Relaxed structures: Imma SiB3(110) on R-3m KLaO2(0001)

2 cells of SiB3(110) on 8 of KLaO2(0001), with [001] along [1-100]; the film is strained by +3.5% and −1.7% in the plane and −0.2% along its normal. The learned potential PET-MAD placed the film on the substrate, for up to three pairs of terminations. DFT then relaxed up to 6 Å on each side of the interface, with the rest of the substrate held and the rest of the film rigid, and the same atoms of each slab alone.

The interface (168 B, 24 K, 24 La, 48 O and 56 Si atoms), relaxed in r2SCAN+rVV10:
320
Lattice="-5.5549 -3.2071 0 7.4066 -12.8286 0 0 0 57.6" pbc="T T F"
K 3.538 -12.926 6.795
K 1.686 -9.719 6.795
K -0.166 -6.512 6.795
K -2.017 -3.305 6.795
O 3.591 -10.754 8.358
O 1.739 -7.547 8.358
O -0.113 -4.34 8.358
O -1.964 -1.133 8.358
O 1.909 -13.863 8.553
O 0.058 -10.656 8.553
O -1.794 -7.449 8.553
O -3.646 -4.242 8.553
La 5.559 -11.754 9.497
La 3.707 -8.546 9.497
La 1.856 -5.339 9.497
La 0.004 -2.132 9.497
La 3.687 -14.972 9.738
La 1.835 -11.765 9.738
La -0.016 -8.558 9.738
La -1.868 -5.351 9.738
O 5.494 -9.658 10.793
O 3.642 -6.451 10.793
O 1.79 -3.244 10.793
O -0.061 -0.036 10.793
O 3.746 -12.802 10.872
O 1.894 -9.595 10.872
O 0.042 -6.388 10.872
O -1.809 -3.181 10.872
K 1.852 -13.898 12.699
K 0 -10.69 12.699
K 3.703 -10.691 12.699
K -1.852 -7.483 12.699
K 1.852 -7.483 12.699
K -3.703 -4.276 12.699
K 0 -4.276 12.699
K -1.852 -1.069 12.699
O 1.852 -11.759 14.583
O 5.555 -11.759 14.583
O 0 -8.552 14.583
O 3.703 -8.552 14.583
O -1.852 -5.345 14.583
O 1.852 -5.345 14.583
O -3.703 -2.138 14.583
O 0 -2.138 14.583
La 3.703 -12.829 15.782
La 1.852 -9.621 15.782
La 5.555 -9.621 15.782
La 0 -6.414 15.782
La 3.703 -6.414 15.782
La -1.852 -3.207 15.782
La 1.852 -3.207 15.782
La 0 0 15.782
O 1.852 -13.898 16.98
O 0 -10.69 16.98
O 3.703 -10.691 16.98
O -1.852 -7.483 16.98
O 1.852 -7.483 16.98
O -3.703 -4.276 16.98
O 0 -4.276 16.98
O -1.852 -1.069 16.98
K 1.852 -11.759 18.864
K 5.555 -11.759 18.864
K 0 -8.552 18.864
K 3.703 -8.552 18.864
K -1.852 -5.345 18.864
K 1.852 -5.345 18.864
K -3.703 -2.138 18.864
K 0 -2.138 18.864
O 3.661 -12.855 20.671
O 1.796 -9.645 20.68
O -0.056 -6.449 20.692
O -1.9 -3.243 20.68
O 0.075 -12.776 20.776
O -1.789 -9.583 20.789
O -3.638 -6.379 20.788
O -5.476 -3.168 20.775
La 3.715 -10.673 21.793
La 1.861 -7.487 21.819
La 0.002 -4.268 21.821
La -1.831 -1.069 21.791
La 1.853 -13.896 22.068
La -0.004 -10.699 22.101
La -1.875 -7.494 22.065
La -3.713 -4.279 22.095
O 5.502 -11.789 22.959
O 3.627 -8.604 22.996
O 1.769 -5.396 23
O -0.087 -2.18 22.994
O 1.996 -11.676 23.174
O 0.126 -8.489 23.206
O -1.741 -5.272 23.189
O -3.562 -2.055 23.188
K 3.945 -12.696 24.693
K 0.093 -6.348 24.714
K -1.687 -3.099 24.844
K 2.041 -9.506 24.854
B 2.424 -13.252 27.244
B 1.534 -5.209 27.234
B 1.035 -12.489 27.481
B 2.397 -11.663 27.484
B 0.132 -4.454 27.457
B 1.493 -3.628 27.503
Si 5.738 -12.585 27.859
Si -0.731 -7.77 27.871
B 1.208 -14.108 28.077
B 3.737 -12.568 28.125
B -2.721 -7.74 28.131
B 0.309 -6.075 28.063
Si 3.36 -7.679 28.511
Si -3.121 -2.865 28.526
B 2.955 -14.194 28.614
B 1.194 -11.201 28.633
B 2.046 -6.165 28.608
B 0.278 -3.175 28.634
Si -0.155 -9.774 28.744
Si -1.076 -1.751 28.747
B 0.4 -12.787 29.066
B 2.91 -11.262 29.115
B -3.558 -6.441 29.125
B -0.509 -4.762 29.053
Si 3.98 -9.638 29.505
Si -2.483 -4.822 29.507
B 1.628 -13.86 29.809
B 3.291 -12.851 29.845
B 0.708 -5.845 29.798
B 2.37 -4.829 29.846
B 1.702 -12.106 30.139
B 0.782 -4.086 30.136
B -0.211 -8.79 30.547
B -1.138 -0.771 30.55
B -0.04 -7.025 30.85
B 4.697 -12.778 30.894
B 6.438 -11.837 30.854
B -1.78 -7.967 30.895
Si 3.076 -7.947 31.019
Si -3.403 -3.135 31.023
B 1.124 -8.172 31.546
B -5.357 -3.361 31.547
B -1.406 -9.526 31.636
B -2.331 -1.507 31.636
Si 0.913 -11.573 31.945
Si -0.012 -3.556 31.943
B 5.157 -11.511 32.086
B 0.318 -9.656 32.085
B -1.322 -6.701 32.084
B -0.608 -1.638 32.085
Si 4.501 -9.615 32.196
Si -1.977 -4.803 32.194
B 1.329 -14.863 32.555
B 4.373 -12.994 32.622
B -2.107 -8.183 32.622
B 0.404 -6.845 32.554
Si 2.438 -13.239 33.15
Si 1.513 -5.221 33.15
B -0.963 -9.345 33.329
B 0.775 -8.414 33.291
B -1.888 -1.327 33.329
B -0.151 -0.396 33.291
B 5.69 -12.401 33.641
B -0.791 -7.59 33.641
B 3.781 -9.097 34.004
B -2.699 -4.287 34.004
B 2.173 -8.371 34.318
B -4.307 -3.561 34.318
B 3.86 -7.332 34.357
B -2.621 -2.521 34.357
Si 1.451 -11.505 34.493
Si 0.525 -3.487 34.493
B 2.611 -9.937 35.023
B -3.87 -5.126 35.023
B -0.519 -11.642 35.081
B -1.445 -3.624 35.081
Si 5.628 -11.47 35.438
Si -0.853 -6.659 35.438
B 4.293 -9.979 35.547
B -2.188 -5.168 35.547
B 2.548 -7.123 35.564
B -3.933 -2.312 35.564
Si 2.137 -13.649 35.682
Si 1.211 -5.632 35.682
B 1.807 -8.668 36.029
B -4.674 -3.858 36.029
B -1.325 -10.373 36.088
B -2.251 -2.355 36.088
Si -0.161 -8.81 36.615
Si -1.087 -0.792 36.615
B 2.984 -9.77 36.755
B 4.666 -8.732 36.793
B -3.497 -4.959 36.755
B -1.814 -3.921 36.793
B 3.059 -8.006 37.108
B -3.421 -3.195 37.108
B 2.078 -12.713 37.474
B 1.152 -4.696 37.474
B 0.509 -11.893 37.823
B 2.251 -10.96 37.785
B -0.417 -3.875 37.823
B 1.325 -2.942 37.785
Si 5.332 -11.886 37.96
Si -1.149 -7.075 37.96
B 3.394 -12.123 38.492
B -3.087 -7.312 38.492
B 0.877 -13.456 38.555
B -0.049 -5.438 38.555
Si 2.282 -7.483 38.904
Si -4.199 -2.673 38.904
B 2.591 -13.594 39.02
B 0.974 -10.65 39.029
B 1.665 -5.577 39.02
B 0.048 -2.632 39.029
Si 0.351 -8.744 39.141
Si -0.575 -0.726 39.141
B 2.685 -10.792 39.495
B -3.796 -5.981 39.495
B 0.168 -12.125 39.557
B -0.758 -4.107 39.557
Si 3.788 -9.162 40.086
Si -2.693 -4.352 40.086
B 3.051 -12.355 40.226
B 2.125 -4.338 40.226
B 1.313 -13.286 40.265
B 0.387 -5.268 40.265
B 1.485 -11.532 40.576
B 0.559 -3.514 40.576
B 6.057 -13.039 40.939
B -0.424 -8.228 40.939
B 4.449 -12.313 41.254
B 6.136 -11.273 41.292
B -2.032 -7.502 41.254
B -0.345 -6.462 41.292
Si 2.801 -7.428 41.428
Si -3.68 -2.617 41.428
B 1.756 -15.583 42.017
B 4.886 -13.878 41.958
B -1.594 -9.067 41.958
B 0.831 -7.565 42.017
Si 1.423 -10.601 42.373
Si 0.497 -2.583 42.373
B 4.824 -11.064 42.5
B 0.087 -9.11 42.482
B -1.657 -6.254 42.5
B -0.838 -1.092 42.482
Si 3.487 -9.573 42.617
Si -2.994 -4.762 42.617
B 0.951 -14.315 43.024
B 4.083 -12.61 42.964
B -2.398 -7.799 42.964
B 0.025 -6.297 43.024
Si 2.115 -12.752 43.55
Si 1.189 -4.734 43.55
B 5.259 -13.711 43.69
B 6.942 -12.674 43.728
B -1.221 -8.901 43.69
B 0.461 -7.863 43.728
B 5.335 -11.947 44.043
B -1.146 -7.136 44.043
B 3.427 -8.637 44.41
B -3.053 -3.826 44.41
B 3.601 -6.883 44.721
B -2.88 -2.072 44.721
B 1.858 -7.817 44.759
B -4.622 -3.006 44.759
Si 1.126 -11.017 44.896
Si 0.201 -2.999 44.896
B -0.811 -11.254 45.427
B -1.737 -3.236 45.427
B 2.227 -9.38 45.49
B -4.254 -4.569 45.49
Si 4.575 -11.433 45.849
Si -1.906 -6.622 45.849
B 3.245 -14.587 45.958
B 3.946 -9.522 45.957
B 2.319 -6.57 45.958
B -2.535 -4.712 45.957
Si 2.62 -12.678 46.106
Si 1.694 -4.66 46.106
B -1.518 -9.917 46.405
B -2.444 -1.899 46.405
B 1.51 -8.052 46.484
B -4.97 -3.242 46.484
Si 6.039 -13.076 46.959
Si -0.442 -8.265 46.959
B 2.667 -9.203 47.194
B 4.415 -8.263 47.154
B -3.813 -4.392 47.194
B -2.066 -3.453 47.154
B 2.833 -7.433 47.483
B -3.648 -2.622 47.483
B 1.866 -12.157 47.942
B 0.94 -4.139 47.942
B 0.241 -11.421 48.228
B -0.685 -3.403 48.228
B 1.954 -10.371 48.267
B 1.028 -2.353 48.267
Si 5.118 -11.4 48.534
Si -1.363 -6.59 48.534
B 0.65 -13.005 48.965
B 3.159 -11.464 49.008
B -3.322 -6.653 49.008
B -0.276 -4.987 48.965
Si 3.684 -14.516 49.294
Si 2.758 -6.498 49.294
Si 5.727 -13.442 49.373
Si -0.754 -8.631 49.373
B 2.371 -13.051 49.457
B 0.608 -10.071 49.454
B 1.446 -5.033 49.457
B -0.318 -2.053 49.454
B -0.193 -11.688 49.96
B 2.351 -10.125 50.003
B -4.13 -5.314 50.003
B -1.119 -3.67 49.96
Si 3.377 -8.444 50.259
Si -3.103 -3.633 50.259
B 1.144 -12.59 50.571
B 2.521 -11.747 50.582
B 0.219 -4.572 50.571
B 1.595 -3.729 50.582
B 1.112 -10.986 50.825
B 0.186 -2.968 50.825

The strained slab of Imma SiB3(110) alone (168 B and 56 Si atoms), relaxed in r2SCAN+rVV10:
224
Lattice="-5.5549 -3.2071 0 7.4066 -12.8286 0 0 0 38.4" pbc="T T F"
B 2.451 -13.238 7.397
B 1.525 -5.22 7.397
B 1.06 -12.482 7.642
B 0.133 -4.464 7.641
B 2.419 -11.659 7.666
B 1.492 -3.641 7.666
Si 5.749 -12.571 8.128
Si -0.733 -7.76 8.129
B 1.233 -14.093 8.248
B 0.307 -6.074 8.248
B 3.748 -12.56 8.316
B -2.734 -7.749 8.316
Si 3.356 -7.66 8.727
Si -3.124 -2.85 8.727
B 2.963 -14.177 8.789
B 1.208 -11.197 8.801
B 2.036 -6.159 8.789
B 0.281 -3.179 8.8
Si -0.145 -9.781 8.912
Si -1.071 -1.763 8.912
B 0.413 -12.779 9.231
B -0.514 -4.761 9.23
B 2.917 -11.254 9.295
B -3.564 -6.443 9.294
Si 3.989 -9.63 9.667
Si -2.492 -4.82 9.667
B 1.632 -13.854 9.982
B 3.287 -12.844 10.026
B 0.705 -5.836 9.982
B 2.361 -4.825 10.026
B 1.702 -12.096 10.313
B 0.775 -4.078 10.312
B -0.219 -8.786 10.718
B -1.145 -0.768 10.718
B 6.438 -11.832 11.027
B -0.043 -7.021 11.027
B 4.692 -12.777 11.072
B -1.789 -7.967 11.072
Si 3.075 -7.953 11.206
Si -3.405 -3.143 11.206
B 1.12 -8.171 11.722
B -5.361 -3.36 11.722
B -1.411 -9.524 11.812
B -2.337 -1.506 11.812
Si 0.904 -11.573 12.119
Si -0.022 -3.555 12.119
B 5.153 -11.508 12.261
B 0.312 -9.654 12.26
B -1.327 -6.697 12.261
B -0.613 -1.637 12.26
Si 4.495 -9.612 12.374
Si -1.985 -4.801 12.374
B 1.325 -14.861 12.731
B 0.4 -6.843 12.731
B 4.369 -12.991 12.798
B -2.112 -8.181 12.798
Si 2.434 -13.236 13.327
Si 1.508 -5.218 13.327
B -0.967 -9.342 13.505
B 0.771 -8.411 13.467
B -1.893 -1.324 13.505
B -0.155 -0.393 13.467
B 5.686 -12.398 13.817
B -0.795 -7.587 13.817
B 3.777 -9.095 14.18
B -2.704 -4.284 14.18
B 2.169 -8.369 14.495
B 3.856 -7.329 14.533
B -4.312 -3.558 14.495
B -2.625 -2.518 14.533
Si 1.446 -11.502 14.669
Si 0.521 -3.484 14.669
B 2.607 -9.934 15.199
B -3.874 -5.123 15.199
B -0.524 -11.639 15.258
B -1.449 -3.621 15.258
Si 5.624 -11.467 15.614
Si -0.857 -6.657 15.614
B 4.288 -9.976 15.723
B 2.544 -7.12 15.741
B -2.193 -5.166 15.723
B -3.937 -2.309 15.741
Si 2.133 -13.647 15.858
Si 1.207 -5.629 15.858
B 1.803 -8.666 16.205
B -4.678 -3.855 16.205
B -1.329 -10.371 16.265
B -2.255 -2.353 16.265
Si -0.165 -8.807 16.791
Si -1.091 -0.79 16.791
B 2.979 -9.767 16.931
B -3.501 -4.957 16.931
B 4.662 -8.729 16.969
B -1.819 -3.919 16.969
B 3.055 -8.003 17.284
B -3.426 -3.192 17.284
B 2.073 -12.711 17.651
B 1.147 -4.693 17.651
B 0.504 -11.89 18
B 2.247 -10.957 17.962
B -0.421 -3.873 18
B 1.321 -2.939 17.962
Si 5.327 -11.883 18.137
Si -1.153 -7.073 18.137
B 0.872 -13.453 18.731
B 3.39 -12.12 18.668
B -3.091 -7.309 18.668
B -0.053 -5.436 18.731
Si 2.278 -7.481 19.08
Si -4.203 -2.67 19.08
B 2.586 -13.592 19.196
B 0.97 -10.647 19.205
B 1.66 -5.574 19.196
B 0.044 -2.629 19.205
Si 0.346 -8.741 19.317
Si -0.58 -0.723 19.317
B 0.164 -12.122 19.733
B 2.68 -10.789 19.671
B -3.801 -5.978 19.671
B -0.762 -4.104 19.733
Si 3.784 -9.16 20.262
Si -2.697 -4.349 20.262
B 1.308 -13.283 20.441
B 3.046 -12.353 20.402
B 0.383 -5.265 20.441
B 2.121 -4.335 20.402
B 1.48 -11.529 20.752
B 0.555 -3.511 20.752
B 6.053 -13.036 21.116
B -0.428 -8.225 21.116
B 4.445 -12.31 21.43
B -2.036 -7.499 21.43
B 6.131 -11.27 21.468
B -0.349 -6.459 21.468
Si 2.796 -7.425 21.604
Si -3.685 -2.615 21.604
B 4.882 -13.875 22.134
B -1.599 -9.065 22.134
B 1.752 -15.58 22.193
B 0.826 -7.562 22.193
Si 1.419 -10.598 22.549
Si 0.493 -2.58 22.549
B 4.819 -11.062 22.676
B 0.083 -9.107 22.658
B -1.662 -6.251 22.676
B -0.843 -1.089 22.658
Si 3.482 -9.57 22.794
Si -2.998 -4.759 22.794
B 4.078 -12.607 23.141
B -2.403 -7.796 23.141
B 0.946 -14.312 23.2
B 0.02 -6.294 23.2
Si 2.11 -12.749 23.727
Si 1.185 -4.731 23.727
B 5.255 -13.709 23.867
B 6.938 -12.671 23.904
B -1.226 -8.898 23.867
B 0.457 -7.86 23.904
B 5.331 -11.944 24.219
B -1.15 -7.134 24.219
B 3.423 -8.634 24.586
B -3.058 -3.823 24.586
B 1.854 -7.814 24.935
B 3.597 -6.88 24.897
B -4.627 -3.003 24.935
B -2.884 -2.069 24.897
Si 1.122 -11.014 25.072
Si 0.196 -2.996 25.072
B -0.816 -11.251 25.603
B -1.741 -3.233 25.603
B 2.222 -9.377 25.667
B -4.259 -4.566 25.667
Si 4.571 -11.43 26.025
Si -1.91 -6.619 26.025
B 3.241 -14.585 26.134
B 3.941 -9.52 26.134
B 2.315 -6.567 26.134
B -2.539 -4.709 26.134
Si 2.616 -12.675 26.282
Si 1.69 -4.657 26.282
B -1.522 -9.914 26.581
B -2.448 -1.896 26.581
B 1.506 -8.05 26.661
B -4.975 -3.239 26.661
Si 6.035 -13.073 27.135
Si -0.446 -8.263 27.135
B 4.41 -8.261 27.331
B -2.07 -3.45 27.331
B 2.663 -9.2 27.37
B -3.818 -4.39 27.37
B 2.829 -7.43 27.66
B -3.652 -2.619 27.66
B 1.861 -12.154 28.118
B 0.935 -4.136 28.118
B 0.237 -11.418 28.405
B 1.95 -10.368 28.443
B -0.689 -3.4 28.405
B 1.024 -2.35 28.443
Si 5.113 -11.398 28.71
Si -1.367 -6.587 28.71
B 0.645 -13.002 29.141
B -0.28 -4.984 29.141
B 3.154 -11.461 29.184
B -3.326 -6.65 29.184
Si 3.679 -14.513 29.47
Si 5.723 -13.439 29.55
Si -0.758 -8.629 29.55
Si 2.754 -6.495 29.47
B 2.367 -13.048 29.633
B 0.604 -10.068 29.63
B 1.441 -5.03 29.633
B -0.322 -2.05 29.63
B -0.197 -11.685 30.137
B -1.123 -3.667 30.137
B 2.347 -10.122 30.179
B -4.134 -5.311 30.179
Si 3.373 -8.441 30.436
Si -3.108 -3.63 30.436
B 1.14 -12.587 30.747
B 0.214 -4.57 30.747
B 2.516 -11.744 30.759
B 1.591 -3.726 30.759
B 1.107 -10.983 31.002
B 0.181 -2.965 31.002
